Relaxed structures: F-43m CdS(110) on P63/mmc YCuO2(11-22)

3 cells of CdS(110) on 1 of YCuO2(11-22), with [001] along [1-100]; the film is strained by +4.0% and −4.5% in the plane and −0.6% along its normal. The learned potential PET-MAD placed the film on the substrate, for up to three pairs of terminations. DFT then relaxed up to 6 Å on each side of the interface, with the rest of the substrate held and the rest of the film rigid, and the same atoms of each slab alone.

The interface (33 Cd, 22 Cu, 44 O, 33 S and 22 Y atoms), relaxed in r2SCAN+rVV10:
154
Lattice="6.0948 0 0 0 11.8803 0 0 0 56" pbc="T T F"
O 0.979 6.693 7.486
Cu 1.133 8.359 8.069
O 1.173 10.129 8.46
Y 5.937 5.588 8.717
Y 3.039 11.124 8.798
O 4.909 0.304 9.101
O 3.962 6.238 9.071
Cu 3.879 7.962 9.51
Cu 4.952 2.003 9.647
O 5.035 3.776 10.003
O 4.029 9.686 10.028
Y 6.091 10.678 10.234
Y 3.103 4.872 10.464
O 1.004 5.669 10.624
O 2.049 11.663 10.648
Cu 1.038 7.432 11.133
Cu 2.096 1.5 11.198
O 2.066 3.236 11.688
O 1.016 9.149 11.711
Y 0.016 4.115 11.992
Y 3.045 10.121 12.047
O 5.08 11.089 12.324
O 4.107 5.165 12.358
Cu 5.071 0.938 12.851
Cu 4.087 6.889 12.89
O 5.079 2.67 13.394
O 4.063 8.61 13.394
Y 3.047 3.648 13.698
Y 0 9.588 13.698
O 1.016 4.626 14.001
O 2.032 10.566 14.001
Cu 2.032 0.417 14.538
Cu 1.016 6.357 14.538
O 2.032 2.148 15.075
O 1.016 8.089 15.075
Y 0 3.127 15.378
Y 3.047 9.067 15.378
O 4.063 4.105 15.681
O 5.079 10.045 15.681
Cu 4.063 5.836 16.218
Cu 5.079 11.776 16.218
O 5.079 1.627 16.755
O 4.063 7.568 16.755
Y 3.047 2.606 17.058
Y 0 8.546 17.058
O 1.016 3.584 17.362
O 2.032 9.524 17.362
Cu 1.016 5.315 17.899
Cu 2.032 11.255 17.899
O 2.032 1.106 18.436
O 1.016 7.046 18.436
Y 0 2.085 18.739
Y 3.047 8.025 18.739
O 4.063 3.063 19.042
O 5.079 9.003 19.042
Cu 4.063 4.794 19.579
Cu 5.079 10.734 19.579
O 5.079 0.585 20.116
O 4.063 6.525 20.116
Y 3.047 1.563 20.419
Y 0 7.503 20.419
O 1.029 2.545 20.729
O 2.027 8.446 20.71
Cu 2.023 10.168 21.186
Cu 0.993 4.272 21.279
O 2.035 0.007 21.699
O 0.949 6.001 21.793
Y 0.043 1.067 22.125
Y 3.002 6.939 22.085
O 4.072 1.928 22.433
O 5.021 7.972 22.409
Cu 4.012 3.667 22.913
Cu 5.15 9.661 23.062
O 3.988 5.391 23.45
Y 3.119 0.206 23.579
O 5.26 11.43 23.567
Y 5.982 6.445 23.87
O 1.241 1.377 24.047
O 1.973 7.337 24.081
Cu 1.121 3.137 24.384
Cu 2.129 9.06 24.57
O 0.993 4.85 24.8
O 2.219 10.785 25.023
Y 2.864 5.784 25.311
Y 0.41 11.694 25.498
O 4.764 6.923 25.753
Cu 5.009 8.722 25.936
O 5.109 10.465 26.408
S 2.088 8.454 27.637
S 2.062 0.781 27.711
Cd 3.466 10.545 27.775
S 2.642 4.826 27.901
Cd 4.131 7.023 28.023
Cd 3.556 2.607 28.377
Cd 0.925 4.763 29.75
Cd 0.884 8.748 29.8
S 5.213 10.591 29.797
Cd 0.76 0.587 29.909
S 5.469 2.72 29.907
S 5.483 6.707 30.034
S 2.327 0.739 31.897
S 2.317 4.674 31.904
S 2.311 8.68 31.913
Cd 3.914 10.629 31.938
Cd 3.914 2.726 31.952
Cd 3.847 6.679 31.969
Cd 0.866 0.737 33.981
S 5.388 2.718 33.98
Cd 0.866 4.697 33.981
S 5.388 6.678 33.98
Cd 0.866 8.657 33.981
S 5.388 10.638 33.98
S 2.34 0.738 36.04
Cd 3.913 2.717 36.041
S 2.34 4.698 36.04
Cd 3.913 6.677 36.041
S 2.34 8.658 36.04
Cd 3.913 10.637 36.041
Cd 0.866 0.737 38.101
S 5.388 2.718 38.1
Cd 0.866 4.697 38.101
S 5.388 6.678 38.1
Cd 0.866 8.657 38.101
S 5.388 10.638 38.1
S 2.34 0.738 40.161
Cd 3.913 2.717 40.161
S 2.34 4.698 40.161
Cd 3.913 6.677 40.161
S 2.34 8.658 40.161
Cd 3.913 10.637 40.161
Cd 0.866 0.737 42.221
S 5.388 2.718 42.221
Cd 0.866 4.697 42.221
S 5.388 6.678 42.221
Cd 0.866 8.657 42.221
S 5.388 10.638 42.221
Cd 3.863 2.733 44.213
Cd 3.863 6.693 44.213
Cd 3.863 10.653 44.213
S 2.293 0.754 44.316
S 2.293 4.714 44.316
S 2.293 8.674 44.316
S 5.371 2.749 46.261
S 5.371 6.709 46.261
S 5.371 10.669 46.261
Cd 0.841 0.768 46.462
Cd 0.841 4.728 46.462
Cd 0.841 8.688 46.462
Cd 3.476 2.752 47.84
Cd 3.476 6.712 47.84
Cd 3.476 10.672 47.84
S 2.221 0.771 48.54
S 2.221 4.731 48.54
S 2.221 8.691 48.54

The strained slab of F-43m CdS(110) alone (33 Cd and 33 S atoms), relaxed in r2SCAN+rVV10:
66
Lattice="6.0948 0 0 0 11.8803 0 0 0 34.56" pbc="T T F"
S 2.226 0.758 6.84
S 2.226 4.718 6.84
S 2.227 8.678 6.841
Cd 3.483 2.74 7.536
Cd 3.483 6.699 7.536
Cd 3.483 10.659 7.536
Cd 0.847 0.758 8.919
Cd 0.847 4.717 8.919
Cd 0.847 8.678 8.918
S 5.376 2.737 9.118
S 5.376 6.697 9.119
S 5.375 10.658 9.118
S 2.296 0.749 11.066
S 2.296 4.709 11.066
S 2.296 8.67 11.066
Cd 3.866 2.729 11.166
Cd 3.866 6.689 11.166
Cd 3.866 10.649 11.166
Cd 0.868 0.742 13.161
S 5.39 2.723 13.16
Cd 0.868 4.702 13.161
S 5.39 6.683 13.16
Cd 0.868 8.662 13.161
S 5.39 10.643 13.16
S 2.343 0.743 15.22
Cd 3.916 2.722 15.221
S 2.343 4.703 15.22
Cd 3.916 6.682 15.221
S 2.343 8.663 15.22
Cd 3.916 10.642 15.221
Cd 0.868 0.742 17.281
S 5.39 2.723 17.28
Cd 0.868 4.702 17.281
S 5.39 6.683 17.28
Cd 0.868 8.662 17.281
S 5.39 10.643 17.28
S 2.343 0.743 19.341
Cd 3.916 2.722 19.341
S 2.343 4.703 19.341
Cd 3.916 6.682 19.341
S 2.343 8.663 19.341
Cd 3.916 10.642 19.341
Cd 0.868 0.742 21.402
S 5.39 2.723 21.401
Cd 0.868 4.702 21.402
S 5.39 6.683 21.401
Cd 0.868 8.662 21.402
S 5.39 10.643 21.401
Cd 3.865 2.737 23.393
Cd 3.865 6.697 23.393
Cd 3.865 10.658 23.393
S 2.295 0.759 23.496
S 2.295 4.719 23.496
S 2.295 8.679 23.496
S 5.374 2.753 25.441
S 5.374 6.714 25.441
S 5.374 10.674 25.441
Cd 0.843 0.773 25.642
Cd 0.843 4.733 25.642
Cd 0.843 8.693 25.642
Cd 3.478 2.756 27.02
Cd 3.478 6.717 27.02
Cd 3.478 10.677 27.02
S 2.223 0.776 27.72
S 2.223 4.736 27.72
S 2.223 8.696 27.72
